Relaxed point defects in Li2Mo3S4 (P1)

Each is one defect in a periodic cell, named by the atoms that it adds and removes. Nearby atoms may have rearranged, and its site needn't be the most stable one. Unless it was free, the lattice is the bulk crystal's, which may come from another functional.

Mo in place of one Li atom (Li11Mo19S24, charge +3, atomic moments summing to 1.8 μB), loosely relaxed in r2SCAN:
54
Lattice="7.2171 -6.6339 -0.0946 7.194 0.7328 -6.7135 5.6677 5.9861 6.6247" pbc="T T T"
Li 14.399 -5.84 -6.749
Li 10.178 -1.918 -6.448
S 8.425 -0.603 -5.059
S 11.291 -2.893 -4.571
S 14.735 -3.979 -4.045
Mo 10.568 -0.568 -3.812
Mo 11.828 1.738 -3.567
Mo 12.304 -4.848 -3.495
Mo 8.316 0.549 -2.862
Mo 10.041 -3.794 -2.58
Mo 9.594 2.863 -2.589
S 12.654 -0.337 -2.511
Li 7.058 -2.418 -2.44
Li 13.855 -2.474 -2.337
S 5.913 -0.303 -2.328
S 9.291 -1.407 -1.844
S 16.072 -1.425 -1.841
Mo 10.63 0.699 -1.457
Mo 3.83 0.66 -1.355
S 11.707 2.877 -1.347
S 12.087 -3.734 -1.178
S 15.116 1.77 -0.795
S 8.898 -4.948 -0.716
S 8.462 1.761 -0.709
Li 13.551 0.041 -0.249
Li 6.59 0.315 -0.015
Mo 10.118 -1.914 0.327
Li 9.178 4.036 0.285
S 11.392 -0.022 0.919
Li 6.325 -3.309 1.011
S 4.478 -0.218 1.017
S 17.914 -0.055 0.962
Li 12.55 3.452 0.955
Li 5.873 3.483 1.122
S 8.017 -1.334 1.398
S 14.666 -1.264 1.504
Mo 9.172 0.833 1.608
Mo 15.765 0.973 1.687
Mo 2.369 0.877 1.783
S 10.793 -3.621 1.979
S 10.34 3.009 2.079
S 7.106 1.861 2.57
S 13.701 1.951 2.622
Mo 10.103 -1.348 2.94
Mo 9.563 5.438 2.905
Mo 11.357 0.993 3.182
Mo 7.893 -0.205 3.746
Mo 14.523 -0.156 3.72
Mo 9.123 2.092 4.02
S 12.113 -1.094 4.298
Li 6.24 3.466 4.305
S 8.359 4.486 4.851
Mo 10.065 -0.024 5.259
S 11.16 2.14 5.368

Mo in place of one Li atom (Li11Mo19S24, charge -1, atomic moments summing to 1.7 μB), loosely relaxed in r2SCAN:
54
Lattice="7.2171 -6.6339 -0.0946 7.194 0.7328 -6.7135 5.6677 5.9861 6.6247" pbc="T T T"
Li 10.008 -1.986 -6.45
S 8.389 -0.519 -5.116
S 11.242 -2.911 -4.658
S 14.716 -3.981 -4.012
Mo 10.53 -0.555 -3.822
Mo 12.318 -4.853 -3.583
Mo 11.849 1.723 -3.516
Mo 8.342 0.559 -2.872
Mo 10.087 -3.777 -2.629
S 12.594 -0.464 -2.511
Mo 9.667 2.858 -2.496
S 5.93 -0.313 -2.354
Li 7.116 -2.45 -2.309
Mo 14.061 -2.321 -2.341
S 9.327 -1.458 -1.833
S 16.214 -1.508 -1.836
Mo 10.597 0.617 -1.458
Mo 3.882 0.698 -1.388
S 12.197 -3.689 -1.333
S 11.772 2.782 -1.266
S 15.063 1.703 -0.772
S 8.97 -4.873 -0.69
S 8.483 1.711 -0.67
Li 13.427 -0.05 -0.206
Li 7.123 -6.316 -0.014
Li 6.685 0.158 -0.02
Li 9.836 -2.581 0.197
Li 8.857 3.928 0.303
S 17.861 -0.11 0.921
S 4.507 -0.155 1.019
S 11.264 -0.153 0.982
Li 5.866 3.464 0.989
Li 12.474 3.473 1.007
Li 6.252 -2.961 1.394
S 8.019 -1.283 1.504
S 14.601 -1.278 1.578
Mo 9.125 0.92 1.727
Mo 15.736 0.944 1.668
Mo 2.398 0.944 1.821
S 10.905 -3.607 2.078
S 10.314 3.068 2.099
S 13.693 1.978 2.631
S 7.047 1.894 2.653
Mo 10.109 -1.27 2.88
Mo 9.535 5.429 2.916
Mo 11.307 1.052 3.177
Mo 7.791 -0.221 3.728
Mo 14.531 -0.121 3.756
Mo 9.076 2.127 4.078
S 12.131 -1.023 4.29
Li 6.132 3.524 4.263
S 8.347 4.527 4.903
Mo 10.033 -0.049 5.215
S 11.147 2.137 5.428

Mo in place of one Li atom (Li11Mo19S24, charge -3), relaxed in r2SCAN:
54
Lattice="7.2171 -6.6339 -0.0946 7.194 0.7328 -6.7135 5.6677 5.9861 6.6247" pbc="T T T"
Li 9.979 -2.009 -6.481
S 8.371 -0.497 -5.153
Li 13.383 -1.937 -4.9
S 11.216 -2.917 -4.688
S 14.719 -3.93 -3.993
Mo 10.527 -0.561 -3.857
Mo 12.339 -4.812 -3.596
Mo 11.86 1.694 -3.525
Mo 8.334 0.568 -2.889
Mo 10.076 -3.775 -2.64
S 12.614 -0.571 -2.583
Mo 9.671 2.849 -2.484
S 5.937 -0.311 -2.357
Li 7.125 -2.462 -2.256
Mo 13.987 -2.43 -2.265
S 9.332 -1.465 -1.865
S 16.15 -1.532 -1.879
Mo 10.643 0.588 -1.486
Mo 3.882 0.704 -1.404
S 12.156 -3.678 -1.268
S 11.799 2.767 -1.273
S 15.046 1.664 -0.807
S 8.97 -4.862 -0.703
S 8.527 1.69 -0.694
Li 13.455 -0.128 -0.283
Li 7.084 -6.198 0.011
Li 6.678 0.206 -0.038
Li 10.158 -2.512 0.102
Li 8.769 3.904 0.244
S 17.853 -0.1 0.917
S 4.504 -0.152 0.992
S 11.307 -0.181 0.952
Li 5.852 3.486 0.999
Li 12.479 3.463 1.004
S 8.078 -1.289 1.424
S 14.593 -1.293 1.569
Mo 9.144 0.905 1.691
Mo 15.728 0.934 1.658
Mo 2.392 0.97 1.821
S 10.926 -3.611 2.072
S 10.325 3.059 2.083
S 7.055 1.872 2.602
S 13.679 1.975 2.625
Mo 10.116 -1.295 2.861
Mo 9.537 5.422 2.898
Mo 11.308 1.028 3.165
Mo 7.781 -0.264 3.666
Mo 14.529 -0.13 3.745
Mo 9.069 2.1 4.049
Li 6.144 3.497 4.233
S 12.129 -1.045 4.298
S 8.351 4.51 4.877
Mo 10.011 -0.08 5.189
S 11.13 2.107 5.408

Mo in place of one Li atom (Li11Mo19S24, charge +2, atomic moments summing to 2.7 μB), loosely relaxed in r2SCAN:
54
Lattice="7.2171 -6.6339 -0.0946 7.194 0.7328 -6.7135 5.6677 5.9861 6.6247" pbc="T T T"
Li 10.176 -1.903 -6.46
S 8.432 -0.531 -5.107
S 11.309 -2.895 -4.639
S 14.742 -3.945 -4.038
Mo 10.558 -0.541 -3.828
Mo 12.309 -4.854 -3.532
Mo 11.835 1.742 -3.515
Mo 8.323 0.576 -2.889
Mo 10.062 -3.78 -2.667
Mo 9.604 2.866 -2.56
Li 7.032 -2.417 -2.499
S 12.63 -0.359 -2.476
Li 13.877 -2.436 -2.332
S 5.915 -0.286 -2.325
S 9.259 -1.457 -1.927
S 16.065 -1.42 -1.833
Mo 10.569 0.661 -1.477
Mo 3.84 0.697 -1.372
S 11.7 2.824 -1.271
S 12.094 -3.684 -1.181
S 15.114 1.763 -0.786
S 8.939 -4.823 -0.68
S 8.448 1.748 -0.682
Li 13.446 0.094 -0.171
Li 7.205 -6.478 -0.049
Li 6.657 0.21 0.002
Mo 10.078 -2.444 0.145
Li 9.205 4.035 0.283
S 11.222 -0.27 0.873
S 17.923 -0.087 0.947
Li 6.361 -3.236 1.006
S 4.505 -0.157 1.022
Li 12.535 3.51 0.971
Li 5.956 3.439 1.139
S 8.072 -1.375 1.419
S 14.665 -1.271 1.514
Mo 15.781 0.952 1.644
Mo 9.137 0.889 1.713
Mo 2.399 0.935 1.796
S 10.902 -3.602 2.131
S 10.351 3.034 2.095
S 13.701 1.941 2.549
S 7.069 1.888 2.647
Mo 10.105 -1.296 2.92
Mo 9.559 5.436 2.915
Mo 11.334 1.008 3.162
Mo 14.531 -0.126 3.706
Mo 7.871 -0.202 3.757
Mo 9.11 2.127 4.048
S 12.139 -1.052 4.291
Li 6.199 3.474 4.372
S 8.345 4.526 4.872
Mo 10.069 -0.026 5.229
S 11.186 2.151 5.357

Mo in place of one Li atom (Li11Mo19S24, charge -2, atomic moments summing to 0.9 μB), loosely relaxed in r2SCAN:
54
Lattice="7.2171 -6.6339 -0.0946 7.194 0.7328 -6.7135 5.6677 5.9861 6.6247" pbc="T T T"
Li 9.979 -2.009 -6.479
S 8.371 -0.499 -5.144
Li 13.365 -1.912 -4.897
S 11.211 -2.914 -4.686
S 14.707 -3.938 -4.02
Mo 10.518 -0.56 -3.855
Mo 12.332 -4.824 -3.606
Mo 11.861 1.698 -3.538
Mo 8.336 0.57 -2.891
Mo 10.072 -3.778 -2.648
S 12.599 -0.545 -2.552
Mo 9.678 2.851 -2.502
S 5.934 -0.302 -2.366
Li 7.118 -2.465 -2.268
Mo 14.018 -2.419 -2.257
S 9.317 -1.462 -1.862
S 16.182 -1.531 -1.861
Mo 10.618 0.593 -1.479
Mo 3.878 0.702 -1.404
S 12.155 -3.683 -1.297
S 11.792 2.763 -1.284
S 15.05 1.66 -0.804
S 8.974 -4.867 -0.709
S 8.513 1.703 -0.69
Li 13.448 -0.12 -0.268
Li 7.086 -6.204 0.003
Li 6.686 0.183 -0.037
Li 10.137 -2.512 0.105
Li 8.814 3.913 0.272
S 17.854 -0.105 0.912
S 4.508 -0.163 0.994
S 11.292 -0.175 0.956
Li 5.876 3.464 0.989
Li 12.467 3.474 0.999
S 8.08 -1.295 1.436
S 14.599 -1.293 1.57
Mo 9.139 0.902 1.699
Mo 15.727 0.935 1.652
Mo 2.393 0.959 1.808
S 10.933 -3.618 2.061
S 10.317 3.06 2.087
S 7.051 1.857 2.622
S 13.68 1.97 2.617
Mo 10.124 -1.294 2.86
Mo 9.539 5.43 2.901
Mo 11.308 1.034 3.164
Mo 7.793 -0.276 3.677
Mo 14.53 -0.13 3.744
Mo 9.068 2.095 4.055
Li 6.141 3.5 4.24
S 12.134 -1.037 4.291
S 8.351 4.513 4.881
Mo 10.021 -0.076 5.192
S 11.131 2.112 5.404

Mo in place of one S atom (Li12Mo19S23, charge +2), loosely relaxed in r2SCAN:
54
Lattice="7.2171 -6.6339 -0.0946 7.194 0.7328 -6.7135 5.6677 5.9861 6.6247" pbc="T T T"
Li 10.281 -1.958 -6.452
S 8.539 -0.632 -5.181
S 11.41 -2.892 -4.535
S 14.747 -4.018 -4.198
Mo 10.57 -0.512 -3.719
Mo 12.404 -4.971 -3.541
Mo 11.743 1.804 -3.419
Mo 8.205 0.448 -2.918
Li 13.704 -2.262 -2.756
Mo 10.218 -3.835 -2.569
Mo 9.465 2.996 -2.554
S 5.917 -0.502 -2.382
Li 7.232 -2.563 -2.305
S 12.561 -0.218 -2.313
S 15.963 -1.376 -1.886
S 9.352 -1.46 -1.782
Mo 3.929 0.599 -1.371
S 12.52 -3.931 -1.264
Mo 10.448 0.703 -1.295
S 11.545 2.931 -1.205
Mo 7.968 1.904 -1.059
S 9.022 -4.939 -0.7
S 15.119 1.802 -0.742
Li 7.233 -6.545 -0.113
Li 6.594 -0.361 -0.058
Li 13.387 0.221 -0.016
Li 9.61 4.355 0.178
Li 9.56 -2.657 0.264
Li 6.324 -3.349 0.944
S 17.928 -0.125 0.893
S 11.167 -0.136 0.975
S 4.551 -0.147 1.147
Li 12.552 3.49 1.082
Li 5.835 3.589 1.16
S 14.671 -1.218 1.502
S 7.902 -1.344 1.61
Mo 9.054 0.908 1.651
Mo 15.836 0.973 1.69
Mo 2.414 0.889 1.813
S 10.859 -3.583 2.003
S 10.265 3.023 2.03
S 7.01 1.953 2.652
S 13.792 1.975 2.656
Mo 10.038 -1.26 2.856
Mo 9.551 5.38 2.884
Mo 11.29 1.065 3.117
Mo 14.581 -0.134 3.727
Mo 7.796 -0.142 3.765
Mo 9.066 2.163 4.028
S 12.112 -1.021 4.215
Li 6.147 3.504 4.403
S 8.347 4.505 4.871
Mo 10.042 -0.012 5.182
S 11.149 2.166 5.349

Mo in place of one S atom (Li12Mo19S23, charge +4, atomic moments summing to 1.6 μB), loosely relaxed in r2SCAN:
54
Lattice="7.2171 -6.6339 -0.0946 7.194 0.7328 -6.7135 5.6677 5.9861 6.6247" pbc="T T T"
Li 14.435 -5.545 -6.485
Li 10.389 -1.853 -6.456
S 8.603 -0.59 -5.137
S 11.404 -2.95 -4.602
S 14.753 -4.072 -4.154
Mo 10.665 -0.534 -3.794
Mo 12.398 -4.998 -3.587
Mo 11.815 1.82 -3.509
Mo 8.396 0.481 -2.922
Li 13.625 -2.419 -2.685
Mo 10.197 -3.86 -2.64
Mo 9.587 2.863 -2.592
S 5.961 -0.471 -2.448
S 12.656 -0.222 -2.377
Li 7.313 -2.553 -2.165
S 15.882 -1.45 -1.851
S 9.464 -1.479 -1.837
Mo 10.565 0.707 -1.462
S 12.297 -3.892 -1.37
Mo 3.93 0.59 -1.43
Mo 10.919 4.833 -1.049
S 15.125 1.874 -0.764
S 9.024 -4.945 -0.749
S 8.411 1.647 -0.747
Li 6.669 0.107 -0.124
Li 13.355 0.238 -0.044
Li 9.66 -2.641 0.193
Li 8.487 3.675 0.42
S 17.884 -0.254 0.812
Li 6.343 -3.161 1.007
Li 12.863 -3.062 0.953
S 4.601 -0.164 1.032
S 11.171 -0.194 0.986
S 14.581 -1.229 1.503
Li 12.623 3.706 1.47
S 7.941 -1.294 1.594
Mo 15.778 0.936 1.63
Mo 9.084 0.89 1.71
Mo 2.46 0.888 1.757
S 10.326 3.007 1.915
S 10.796 -3.614 2.033
S 13.746 1.913 2.647
S 7.037 1.999 2.622
Mo 9.528 5.343 2.841
Mo 10.023 -1.355 2.923
Mo 11.276 1.045 3.122
Mo 14.55 -0.182 3.719
Mo 7.805 -0.082 3.768
Mo 9.098 2.2 3.993
S 12.159 -1.076 4.199
Li 6.328 3.403 4.466
S 8.376 4.501 4.855
Mo 9.999 -0.001 5.253
S 11.142 2.142 5.375

Mo in place of one S atom (Li12Mo19S23, charge -2), loosely relaxed in r2SCAN:
54
Lattice="7.2171 -6.6339 -0.0946 7.194 0.7328 -6.7135 5.6677 5.9861 6.6247" pbc="T T T"
Li 10.273 -1.891 -6.429
S 8.518 -0.646 -5.152
S 11.441 -2.919 -4.569
S 14.741 -4.004 -4.196
Mo 10.618 -0.565 -3.776
Mo 12.439 -4.992 -3.543
Mo 11.798 1.771 -3.477
Mo 8.317 0.461 -2.852
Li 13.861 -2.286 -2.705
Mo 10.236 -3.835 -2.599
Mo 9.505 2.873 -2.511
Li 7.243 -2.505 -2.351
S 5.908 -0.492 -2.388
S 12.595 -0.27 -2.335
S 16.008 -1.379 -1.852
S 9.383 -1.471 -1.787
Mo 3.922 0.592 -1.375
Mo 10.441 0.713 -1.398
S 12.45 -3.907 -1.238
S 11.594 2.899 -1.222
Mo 7.692 2.008 -1.027
S 9.024 -4.924 -0.716
S 15.122 1.809 -0.721
Li 7.251 -6.534 -0.057
Li 6.769 -0.306 -0.085
Li 13.311 0.25 -0.058
Li 9.295 3.973 0.191
Li 9.638 -2.583 0.275
S 17.931 -0.16 0.897
Li 6.368 -3.277 1.002
S 11.156 -0.124 0.974
Li 13.005 -3.055 1.064
S 4.594 -0.174 1.069
Li 12.505 3.524 1.054
S 14.635 -1.207 1.486
S 7.915 -1.334 1.626
Mo 8.989 0.977 1.645
Mo 15.846 0.967 1.673
Mo 2.425 0.875 1.806
S 10.84 -3.59 2.022
S 10.275 3.043 2.062
S 13.795 1.992 2.621
S 7.004 1.983 2.689
Mo 10.044 -1.232 2.871
Mo 9.539 5.374 2.878
Mo 11.278 1.072 3.129
Mo 14.575 -0.12 3.712
Mo 7.81 -0.134 3.794
Mo 9.07 2.175 4.054
S 12.128 -1.002 4.23
Li 6.094 3.496 4.377
S 8.309 4.509 4.871
Mo 10.045 0.001 5.193
S 11.174 2.188 5.373

Mo in place of one S atom (Li12Mo19S23, charge -4), loosely relaxed in r2SCAN:
54
Lattice="7.2171 -6.6339 -0.0946 7.194 0.7328 -6.7135 5.6677 5.9861 6.6247" pbc="T T T"
Li 10.178 -1.955 -6.506
S 8.402 -0.557 -5.141
S 11.355 -2.87 -4.64
S 14.72 -3.978 -4.12
Mo 10.528 -0.506 -3.823
Mo 12.346 -4.889 -3.573
Mo 11.808 1.773 -3.557
Mo 8.321 0.583 -2.911
Mo 10.13 -3.765 -2.649
Mo 9.577 2.983 -2.555
Li 7.172 -2.37 -2.485
S 12.588 -0.31 -2.518
Li 13.896 -2.398 -2.437
S 5.917 -0.334 -2.338
S 9.329 -1.428 -1.821
Mo 10.568 0.702 -1.479
Mo 3.865 0.685 -1.413
S 12.205 -3.762 -1.32
S 5.559 -3.693 -1.314
Mo 16.18 -1.56 -1.291
S 11.713 2.884 -1.32
S 15.143 1.767 -0.766
S 8.945 -4.839 -0.74
S 8.452 1.738 -0.696
Li 13.52 -0.1 -0.333
Li 7.19 -6.421 -0.066
Li 6.718 0.158 0.084
Li 9.73 -2.514 0.241
S 17.88 -0.149 0.849
Li 12.502 3.426 0.913
Li 6.393 -3.222 0.989
Li 12.818 -2.951 0.957
S 4.498 -0.172 0.984
S 11.267 -0.202 0.953
Li 8.236 3.334 1.034
S 14.644 -1.192 1.45
Mo 15.809 0.997 1.638
S 7.994 -1.385 1.658
Mo 9.115 0.857 1.73
Mo 2.384 0.928 1.754
S 10.839 -3.591 2.033
S 10.359 3.07 1.981
S 7.005 1.997 2.538
S 13.75 2.022 2.55
Mo 9.546 5.425 2.873
Mo 10.131 -1.331 2.986
Mo 11.352 1.063 3.1
Mo 14.55 -0.088 3.699
Mo 7.973 -0.481 3.992
Mo 9.1 2.152 4.009
S 12.212 -1.018 4.246
Li 6.173 3.475 4.271
S 8.312 4.524 4.847
Mo 10.173 0.02 5.217

Mo in place of one S atom (Li12Mo19S23, charge +1, atomic moments summing to 0.9 μB), loosely relaxed in r2SCAN:
54
Lattice="7.2171 -6.6339 -0.0946 7.194 0.7328 -6.7135 5.6677 5.9861 6.6247" pbc="T T T"
Li 10.264 -1.948 -6.449
S 8.522 -0.641 -5.162
Mo 9.596 1.612 -4.894
S 11.411 -2.904 -4.551
S 14.741 -4.015 -4.172
Mo 10.578 -0.544 -3.742
Mo 12.399 -4.973 -3.538
Mo 11.736 1.789 -3.43
Mo 8.262 0.455 -2.889
Li 13.717 -2.28 -2.718
Mo 10.212 -3.841 -2.581
Mo 9.465 2.981 -2.541
S 5.928 -0.476 -2.378
Li 7.232 -2.544 -2.32
S 12.573 -0.229 -2.331
S 15.96 -1.375 -1.881
S 9.363 -1.469 -1.789
Mo 3.918 0.598 -1.376
S 12.482 -3.928 -1.257
Mo 10.443 0.68 -1.332
S 11.558 2.92 -1.21
Mo 7.98 1.989 -0.947
S 9.009 -4.94 -0.706
S 15.116 1.805 -0.743
Li 7.24 -6.562 -0.106
Li 6.61 -0.31 -0.048
Li 13.367 0.221 -0.029
Li 9.664 4.328 0.159
Li 9.564 -2.652 0.26
S 17.932 -0.128 0.893
Li 6.336 -3.341 0.954
S 11.166 -0.153 0.973
Li 13.03 -3.044 1.063
S 4.54 -0.155 1.126
Li 12.557 3.48 1.071
S 14.668 -1.222 1.495
S 7.906 -1.329 1.6
Mo 9.053 0.925 1.651
Mo 15.834 0.968 1.683
S 10.845 -3.592 1.999
S 10.278 3.03 2.033
S 7.01 1.966 2.643
S 13.785 1.973 2.643
Mo 10.035 -1.259 2.856
Mo 9.551 5.38 2.883
Mo 11.288 1.06 3.12
Mo 14.573 -0.137 3.719
Mo 7.797 -0.137 3.765
Mo 9.068 2.167 4.028
S 12.111 -1.024 4.215
Li 6.135 3.494 4.395
S 8.334 4.503 4.868
Mo 10.039 -0.008 5.18
S 11.153 2.172 5.351

Mo in place of one S atom (Li12Mo19S23, charge +5, atomic moments summing to 0.9 μB), loosely relaxed in r2SCAN:
54
Lattice="7.2171 -6.6339 -0.0946 7.194 0.7328 -6.7135 5.6677 5.9861 6.6247" pbc="T T T"
Li 14.423 -5.496 -6.471
Li 10.368 -1.869 -6.457
S 8.582 -0.567 -5.155
S 11.392 -2.955 -4.593
S 14.77 -4.071 -4.153
Mo 10.656 -0.546 -3.81
Mo 12.394 -5.007 -3.571
Mo 11.826 1.793 -3.532
Mo 8.393 0.484 -2.924
Li 13.592 -2.438 -2.697
Mo 10.199 -3.861 -2.63
Mo 9.606 2.867 -2.589
S 5.961 -0.483 -2.441
S 12.66 -0.239 -2.4
Li 7.33 -2.563 -2.098
S 15.879 -1.471 -1.888
S 9.469 -1.475 -1.837
Mo 10.575 0.694 -1.47
S 12.295 -3.91 -1.356
Mo 3.926 0.58 -1.413
Mo 10.871 4.939 -1.049
S 8.431 1.647 -0.752
S 15.114 1.867 -0.77
S 9.028 -4.946 -0.748
Li 6.681 0.113 -0.117
Li 13.364 0.199 -0.063
Li 9.688 -2.643 0.191
Li 8.472 3.662 0.424
S 17.857 -0.248 0.823
Li 12.871 -3.07 0.938
Li 6.335 -3.138 1.02
S 4.598 -0.188 1.02
S 11.184 -0.195 0.987
S 14.585 -1.229 1.508
S 7.97 -1.297 1.58
Mo 15.77 0.94 1.635
Mo 2.468 0.888 1.74
Mo 9.097 0.888 1.7
Li 12.614 3.749 1.663
S 10.323 3.01 1.915
S 10.818 -3.622 2.033
S 7.043 1.979 2.589
S 13.743 1.907 2.668
Mo 10.046 -1.358 2.913
Mo 9.523 5.334 2.85
Mo 11.28 1.053 3.127
Mo 14.544 -0.186 3.727
Mo 7.818 -0.097 3.758
Mo 9.089 2.208 3.977
S 12.168 -1.081 4.165
Li 6.321 3.43 4.345
S 8.368 4.494 4.858
Mo 10 0.033 5.268
S 11.124 2.156 5.379

Mo in place of one S atom (Li12Mo19S23, charge +3, atomic moments summing to 2.4 μB), loosely relaxed in r2SCAN:
54
Lattice="7.2171 -6.6339 -0.0946 7.194 0.7328 -6.7135 5.6677 5.9861 6.6247" pbc="T T T"
Li 14.437 -5.594 -6.529
Li 10.414 -1.826 -6.453
S 8.586 -0.597 -5.131
S 11.398 -2.944 -4.607
S 14.733 -4.07 -4.168
Mo 10.652 -0.525 -3.788
Mo 12.383 -4.993 -3.585
Mo 11.797 1.829 -3.497
Mo 8.38 0.488 -2.923
Li 13.66 -2.415 -2.657
Mo 10.186 -3.856 -2.644
Mo 9.567 2.851 -2.604
S 5.95 -0.464 -2.436
S 12.644 -0.219 -2.377
Li 7.3 -2.539 -2.217
S 9.449 -1.469 -1.834
S 15.905 -1.456 -1.848
Mo 10.555 0.734 -1.463
S 12.281 -3.879 -1.367
Mo 3.919 0.596 -1.425
Mo 10.98 4.803 -1.062
S 15.121 1.86 -0.761
S 9.014 -4.938 -0.75
S 8.388 1.665 -0.742
Li 6.664 0.105 -0.119
Li 13.348 0.255 -0.04
Li 9.654 -2.627 0.192
Li 8.566 3.721 0.384
S 17.891 -0.272 0.809
Li 6.35 -3.18 1.013
Li 12.89 -3.079 0.992
S 4.59 -0.156 1.029
S 11.164 -0.155 0.966
Li 12.593 3.673 1.359
S 14.586 -1.239 1.496
S 7.93 -1.287 1.588
Mo 15.78 0.931 1.628
Mo 9.071 0.903 1.707
Mo 2.446 0.89 1.757
S 10.783 -3.602 2.03
S 10.304 3.014 1.96
S 13.749 1.923 2.622
S 7.03 2.001 2.661
Mo 9.526 5.345 2.848
Mo 10.043 -1.302 2.893
Mo 11.282 1.056 3.116
Mo 14.549 -0.177 3.711
Mo 7.815 -0.101 3.768
Mo 9.107 2.189 4.006
S 12.178 -1.084 4.175
Li 6.372 3.251 4.653
S 8.368 4.5 4.859
Mo 10.016 -0.01 5.243
S 11.158 2.142 5.38

Mo in place of one S atom (Li12Mo19S23, charge -1, atomic moments summing to 2.6 μB), relaxed in r2SCAN:
54
Lattice="7.2171 -6.6339 -0.0946 7.194 0.7328 -6.7135 5.6677 5.9861 6.6247" pbc="T T T"
Li 10.216 -1.887 -6.431
S 8.47 -0.629 -5.135
S 11.382 -2.903 -4.577
S 14.735 -4.016 -4.12
Mo 10.563 -0.538 -3.756
Mo 12.377 -4.948 -3.545
Mo 11.771 1.781 -3.474
Mo 8.298 0.534 -2.866
Mo 10.181 -3.819 -2.601
Li 13.815 -2.334 -2.556
Mo 9.495 2.856 -2.555
Li 7.221 -2.467 -2.396
S 5.921 -0.423 -2.378
S 12.582 -0.28 -2.363
S 15.99 -1.401 -1.886
S 9.348 -1.453 -1.779
Mo 3.899 0.613 -1.388
Mo 10.451 0.715 -1.382
S 12.41 -3.902 -1.251
S 11.598 2.898 -1.223
S 15.105 1.811 -0.756
S 8.988 -4.925 -0.723
Mo 7.808 1.999 -0.617
Li 7.243 -6.553 -0.073
Li 6.614 -0.4 -0.083
Li 13.353 0.216 -0.099
Li 9.725 4.208 0.089
Li 9.662 -2.611 0.243
S 17.918 -0.122 0.886
Li 6.358 -3.356 1.01
S 11.206 -0.153 0.976
Li 12.577 3.458 1.021
Li 12.962 -2.985 1.098
S 4.544 -0.179 1.077
S 14.657 -1.221 1.482
S 7.94 -1.34 1.59
Mo 9.082 0.914 1.653
Mo 15.818 0.971 1.669
Mo 2.397 0.889 1.786
S 10.831 -3.595 2.024
S 10.304 3.033 2.04
S 7.023 1.972 2.604
S 13.773 1.975 2.626
Mo 10.058 -1.261 2.87
Mo 9.544 5.389 2.873
Mo 11.307 1.057 3.13
Mo 14.561 -0.13 3.707
Mo 7.809 -0.145 3.753
Mo 9.075 2.166 4.02
S 12.121 -1.03 4.24
Li 6.129 3.467 4.376
S 8.32 4.505 4.854
Mo 10.037 -0.002 5.177
S 11.166 2.19 5.355

Mo in place of one S atom (Li12Mo19S23, charge -3, atomic moments summing to 0.9 μB), loosely relaxed in r2SCAN:
54
Lattice="7.2171 -6.6339 -0.0946 7.194 0.7328 -6.7135 5.6677 5.9861 6.6247" pbc="T T T"
Li 10.204 -1.94 -6.507
S 8.411 -0.575 -5.14
S 11.36 -2.865 -4.633
S 14.728 -3.987 -4.121
Mo 10.532 -0.509 -3.82
Mo 12.35 -4.885 -3.567
Mo 11.806 1.772 -3.554
Mo 8.321 0.565 -2.911
Mo 10.134 -3.767 -2.648
Mo 9.572 2.927 -2.575
Li 7.181 -2.378 -2.476
Li 13.868 -2.396 -2.461
S 12.587 -0.304 -2.506
S 5.919 -0.336 -2.358
S 9.337 -1.431 -1.819
Mo 10.563 0.694 -1.476
Mo 3.87 0.682 -1.421
S 12.209 -3.766 -1.319
S 5.555 -3.682 -1.308
Mo 16.159 -1.546 -1.297
S 11.691 2.886 -1.319
S 8.958 -4.857 -0.751
S 15.143 1.78 -0.764
S 8.434 1.729 -0.706
Li 13.492 -0.045 -0.318
Li 7.207 -6.439 -0.066
Li 6.707 0.165 0.083
Li 9.72 -2.52 0.246
S 17.903 -0.123 0.865
Li 12.501 3.418 0.917
Li 6.392 -3.224 0.99
Li 12.813 -2.92 0.953
S 4.499 -0.171 0.986
S 11.266 -0.201 0.964
Li 8.228 3.322 1.029
S 14.665 -1.189 1.417
Mo 15.816 1.002 1.635
S 7.999 -1.385 1.663
Mo 9.125 0.85 1.746
Mo 2.382 0.916 1.748
S 10.835 -3.599 2.035
S 10.344 3.049 1.991
S 7.004 1.994 2.543
S 13.755 2.015 2.558
Mo 9.55 5.43 2.861
Mo 10.135 -1.331 2.999
Mo 11.351 1.062 3.113
Mo 14.552 -0.092 3.683
Mo 7.965 -0.443 3.981
Mo 9.102 2.151 4.008
S 12.209 -1.01 4.258
Li 6.166 3.477 4.268
S 8.318 4.529 4.832
Mo 10.17 0.034 5.229

S in place of one Li atom (Li11Mo18S25, charge +1), loosely relaxed in r2SCAN:
54
Lattice="7.2171 -6.6339 -0.0946 7.194 0.7328 -6.7135 5.6677 5.9861 6.6247" pbc="T T T"
Li 10.284 -1.939 -6.442
S 8.48 -0.652 -5.056
Mo 9.605 1.576 -4.908
S 11.378 -2.944 -4.553
S 14.775 -4.056 -3.982
Mo 10.632 -0.61 -3.791
Mo 12.363 -4.938 -3.517
Mo 11.862 1.721 -3.521
Mo 8.361 0.456 -2.851
Mo 10.115 -3.855 -2.568
Mo 9.64 2.824 -2.59
Li 13.888 -2.472 -2.361
S 12.669 -0.377 -2.433
S 5.929 -0.414 -2.343
Li 7.261 -2.504 -2.181
S 16.069 -1.42 -1.965
S 9.423 -1.481 -1.804
Mo 10.607 0.633 -1.462
Mo 3.846 0.585 -1.385
S 12.224 -3.87 -1.263
S 11.73 2.835 -1.288
S 15.159 1.757 -0.766
S 8.926 -5.019 -0.747
S 8.498 1.763 -0.715
Li 6.396 0.793 -0.196
Li 13.388 0.225 -0.109
Li 9.263 4.113 0.2
S 17.936 -0.122 0.909
Li 6.439 -3.552 0.977
Li 12.883 -2.89 0.988
S 8.661 -2.303 0.996
S 4.452 -0.186 1.016
S 11.247 -0.129 0.966
Li 12.564 3.45 1.043
S 14.682 -1.253 1.449
S 7.39 -0.769 1.413
Mo 9.097 0.984 1.684
Mo 15.808 0.956 1.668
S 10.9 -3.719 2.042
S 10.347 3.056 2.079
S 13.737 1.942 2.637
Mo 10.117 -1.357 2.746
S 7.063 2.02 2.65
Mo 9.567 5.383 2.883
Mo 11.31 1.033 3.136
Mo 14.537 -0.184 3.682
Mo 7.836 -0.127 3.724
Mo 9.115 2.158 4.055
S 12.084 -1.096 4.175
Li 6.158 3.491 4.335
S 8.321 4.471 4.86
Mo 10.067 -0.051 5.167
S 11.167 2.123 5.379
Li 5.69 5.963 6.607
